Relaxed crystal structures

Cs2BeTiO4 (F-43m), relaxed in PBE0:
{"group": "F-43m", "cell": {"a": 8.038}, "sites": [["Cs", "4a", 0, 0, 0], ["Cs", "4c", 0.25, 0.25, 0.25], ["Be", "4b", 0.5, 0.5, 0.5], ["Ti", "4d", 0.75, 0.75, 0.75], ["O", "16e", 0.6199, 0.6199, 0.6199]]}

Cs2ZnTiO4 (I-4), relaxed in r2SCAN:
{"group": "I-4", "cell": {"a": 6.004, "c": 8.354}, "sites": [["Ti", "2a", 0, 0, 0], ["Zn", "2c", 0, 0.5, 0.25], ["Cs", "2b", 0, 0, 0.5], ["Cs", "2d", 0, 0.5, 0.75], ["O", "8g", 0.0763, 0.2383, 0.1227]]}

Cs2ZnTiO4 (P21), relaxed in r2SCAN:
{"group": "P2_1", "cell": {"a": 6.024, "b": 8.326, "c": 6.063, "beta": 90.03}, "sites": [["Cs", "2a", 0.1842, 0, 0.238], ["Cs", "2a", 0.3151, 0.2391, 0.7355], ["Zn", "2a", 0.2107, 0.4954, 0.2641], ["Ti", "2a", 0.288, 0.7477, 0.7655], ["O", "2a", 0.089, 0.9082, 0.7142], ["O", "2a", 0.2201, 0.6539, 0.0278], ["O", "2a", 0.2815, 0.5992, 0.5461], ["O", "2a", 0.4327, 0.3288, 0.2154]]}

CsZnVO4·H2O (P1), relaxed in r2SCAN:
{"group": "P1", "cell": {"a": 5.776, "b": 5.635, "c": 5.779, "alpha": 117.77, "beta": 62.2, "gamma": 118.94}, "sites": [["Cs", "1a", 0.4722, 0.4944, 0.4651], ["Zn", "1a", 0.744, 0.2519, 0.742], ["V", "1a", 0, 0, 0], ["O", "1a", 0.2858, 0.7953, 0.2408], ["O", "1a", 0.3476, 0.1659, 0.8714], ["O", "1a", 0.8064, 0.0322, 0.8712], ["O", "1a", 0.8912, 0.1451, 0.349], ["O", "1a", 0.934, 0.6429, 0.9235], ["H", "1a", 0.1496, 0.707, 0.1452], ["H", "1a", 0.4604, 0.8665, 0.1064]]}

Cs2AlTiO3N (R3), relaxed in r2SCAN:
{"group": "R3", "cell": {"a": 5.876, "c": 14.697}, "sites": [["Ti", "3a", 0, 0, 0], ["N", "3a", 0, 0, 0.1217], ["Al", "3a", 0, 0, 0.2459], ["Cs", "3a", 0, 0, 0.4942], ["Cs", "3a", 0, 0, 0.7479], ["O", "9b", 0.1986, 0.8556, 0.9566]]}

Cs2CdTiO4 (I-4), relaxed in r2SCAN:
{"group": "I-4", "cell": {"a": 6.249, "c": 8.333}, "sites": [["Ti", "2a", 0, 0, 0], ["Cd", "2c", 0, 0.5, 0.25], ["Cs", "2b", 0, 0, 0.5], ["Cs", "2d", 0, 0.5, 0.75], ["O", "8g", 0.1074, 0.2175, 0.1215]]}

CsRbZnTiO4 (I-4), relaxed in r2SCAN:
{"group": "I-4", "cell": {"a": 5.932, "c": 8.173}, "sites": [["Ti", "2a", 0, 0, 0], ["Zn", "2c", 0, 0.5, 0.25], ["Cs", "2b", 0, 0, 0.5], ["Rb", "2d", 0, 0.5, 0.75], ["O", "8g", 0.0941, 0.235, 0.1255]]}

Cs8Zn3BeTi4O16 (I-4), relaxed in r2SCAN:
{"group": "I-4", "cell": {"a": 8.38, "c": 16.805}, "sites": [["Be", "2a", 0, 0, 0], ["Zn", "2b", 0, 0, 0.5], ["Zn", "2c", 0, 0.5, 0.25], ["Zn", "2d", 0, 0.5, 0.75], ["Ti", "8g", 0.2316, 0.2416, 0.1203], ["Cs", "4e", 0, 0, 0.2712], ["Cs", "4f", 0, 0.5, 0.0006], ["Cs", "8g", 0.7657, 0.2245, 0.1228], ["O", "8g", 0.129, 0.1036, 0.0545], ["O", "8g", 0.3325, 0.3994, 0.0644], ["O", "8g", 0.0817, 0.3277, 0.1848], ["O", "8g", 0.376, 0.1351, 0.1801]]}

Cs8Zn3BeTi4O16 (C2), relaxed in r2SCAN:
{"group": "C2", "cell": {"a": 18.729, "b": 8.397, "c": 8.37, "beta": 116.52}, "sites": [["Cs", "2a", 0, 0, 0], ["Cs", "2b", 0, 0.5072, 0.5], ["Cs", "4c", 0.1167, 0.2192, 0.3904], ["Cs", "4c", 0.1261, 0.766, 0.8613], ["Cs", "4c", 0.2286, 0.4849, 0.2387], ["Zn", "2a", 0, 0.4786, 0], ["Zn", "4c", 0.25, 0.0036, 0.2468], ["Be", "2b", 0, 0.9828, 0.5], ["Ti", "4c", 0.1217, 0.7563, 0.3749], ["Ti", "4c", 0.1234, 0.2272, 0.8484], ["O", "4c", 0.0549, 0.0968, 0.6743], ["O", "4c", 0.0586, 0.8684, 0.4474], ["O", "4c", 0.062, 0.6072, 0.2114], ["O", "4c", 0.0707, 0.3365, 0.9508], ["O", "4c", 0.165, 0.8912, 0.2725], ["O", "4c", 0.1661, 0.3642, 0.7468], ["O", "4c", 0.2022, 0.6626, 0.5661], ["O", "4c", 0.2032, 0.1082, 0.0138]]}

Cs8Zn3BeTi4O16 (Pm), relaxed in r2SCAN:
{"group": "Pm", "cell": {"a": 12.544, "b": 6.036, "c": 8.269, "beta": 88.82}, "sites": [["Cs", "1a", 0.07, 0, 0], ["Cs", "1a", 0.9205, 0, 0.469], ["Cs", "1b", 0.557, 0.5, -0.0203], ["Cs", "1b", 0.4097, 0.5, 0.4842], ["Cs", "1a", 0.3866, 0, 0.1204], ["Cs", "1a", 0.5768, 0, 0.6145], ["Cs", "1b", 0.8885, 0.5, 0.1052], ["Cs", "1b", 0.0796, 0.5, 0.6331], ["Be", "1a", 0.1953, 0, 0.4102], ["Zn", "1a", 0.7866, 0, 0.892], ["Zn", "1b", 0.6878, 0.5, 0.3957], ["Zn", "1b", 0.276, 0.5, 0.9115], ["Ti", "1a", 0.276, 0, 0.6756], ["Ti", "1a", 0.6851, 0, 0.1764], ["Ti", "1b", 0.788, 0.5, 0.6733], ["Ti", "1b", 0.1935, 0.5, 0.2111], ["O", "1a", 0.1406, 0, 0.6043], ["O", "1a", 0.8282, 0, 0.1286], ["O", "1b", 0.6449, 0.5, 0.6341], ["O", "1b", 0.3313, 0.5, 0.1381], ["O", "1a", 0.3283, 0, 0.4707], ["O", "1a", 0.6323, 0, 0.9723], ["O", "1b", 0.8416, 0.5, 0.4666], ["O", "1b", 0.127, 0.5, 0.0164], ["O", "2c", 0.313, 0.2452, 0.789], ["O", "2c", 0.6395, 0.2436, 0.2857], ["O", "2c", 0.8342, 0.2576, 0.7805], ["O", "2c", 0.167, 0.2355, 0.3168]]}

Cs8Zn3BeTi4O16 (P1), relaxed in r2SCAN:
{"group": "P1", "cell": {"a": 8.4, "b": 8.291, "c": 8.413, "alpha": 89.87, "beta": 89.8, "gamma": 90.11}, "sites": [["Cs", "1a", 0.211, 0, 0.027], ["Cs", "1a", 0.6989, 0.0259, 0.5341], ["Cs", "1a", 0.7634, 0.5169, 0.9962], ["Cs", "1a", 0.2458, 0.5016, 0.4889], ["Cs", "1a", 0.4909, 0.2679, 0.2283], ["Cs", "1a", 0.0011, 0.26, 0.7528], ["Cs", "1a", 0.4631, 0.7391, 0.7872], ["Cs", "1a", 0.9652, 0.7584, 0.2913], ["Be", "1a", 0.224, 0.5178, 0.0332], ["Zn", "1a", 0.7239, 0.5066, 0.5249], ["Zn", "1a", 0.7345, 0.9992, 0.9921], ["Zn", "1a", 0.238, 1.0167, 0.4979], ["Ti", "1a", 0.4867, 0.7598, 0.2562], ["Ti", "1a", 0.0095, 0.747, 0.7578], ["Ti", "1a", 0.4572, 0.2701, 0.7865], ["Ti", "1a", 0.9704, 0.267, 0.2505], ["O", "1a", 0.3821, 0.9337, 0.3364], ["O", "1a", 0.8692, 0.8951, 0.8334], ["O", "1a", 0.609, 0.3928, 0.6913], ["O", "1a", 0.109, 0.4093, 0.1563], ["O", "1a", 0.1119, 0.6397, 0.9186], ["O", "1a", 0.5765, 0.6538, 0.4225], ["O", "1a", 0.8716, 0.1545, 0.0951], ["O", "1a", 0.3378, 0.1774, 0.6326], ["O", "1a", 0.3502, 0.6315, 0.1434], ["O", "1a", 0.9051, 0.6043, 0.633], ["O", "1a", 0.552, 0.1111, 0.901], ["O", "1a", 0.0676, 0.1263, 0.384], ["O", "1a", 0.3324, 0.3937, 0.9158], ["O", "1a", 0.8165, 0.3734, 0.3595], ["O", "1a", 0.647, 0.8316, 0.1293], ["O", "1a", 0.1574, 0.8449, 0.6331]]}
